Relaxed point defects in HfAs2 (Pnnm)

Each is one defect in a periodic cell, named by the atoms that it adds and removes. Nearby atoms may have rearranged, and its site needn't be the most stable one. Unless it was free, the lattice is the bulk crystal's, which may come from another functional.

One interstitial H atom (As32HHf16), relaxed in r2SCAN with the lattice free:
49
Lattice="-0.0042 -0.0001 7.1952 9.2869 -0.01 -0.0056 -0.0251 13.8373 17.9877" pbc="T T T"
As 5.674 0.8 1.782
Hf 7.692 0.075 3.584
As 3.03 2.335 3.584
As 6.703 2.663 3.587
As 5.669 0.803 5.382
As 0.102 1.409 5.384
Hf 4.8 3.481 5.381
Hf 7.691 0.075 7.179
As 3.028 2.337 7.18
As 6.706 2.67 7.178
Hf 0.148 3.441 7.184
As 4.748 5.515 7.187
As 0.099 1.41 8.983
Hf 4.793 3.471 8.979
As 2.075 4.225 8.989
As 7.644 4.543 8.983
Hf 3.041 6.84 8.978
Hf 0.143 3.441 10.782
As 4.745 5.52 10.772
As 1.023 6.121 10.784
As 8.305 7.733 10.847
As 2.075 4.222 12.571
As 7.658 4.565 12.573
Hf 3.047 6.839 12.575
Hf 6.283 6.998 12.586
As 1.642 9.268 12.577
As 8.361 7.707 14.266
As 1.058 6.092 14.359
As 4.566 8.325 14.383
Hf 9.138 10.393 14.372
H 8.255 7.227 15.895
Hf 6.301 7.008 16.189
As 1.626 9.262 16.177
As 7.179 9.685 16.17
Hf 4.476 10.364 16.18
As 9.198 12.433 16.171
As 4.558 8.331 17.977
Hf 9.143 10.404 17.969
As 2.581 11.171 17.98
As 6.24 11.532 17.976
Hf 1.606 13.771 17.977
As 7.18 9.677 19.748
Hf 4.48 10.361 19.777
As 9.194 12.431 19.77
As 3.619 13.038 19.775
As 2.571 11.159 21.575
As 6.245 11.525 21.58
Hf 1.603 13.767 21.574
As 3.615 13.04 23.371
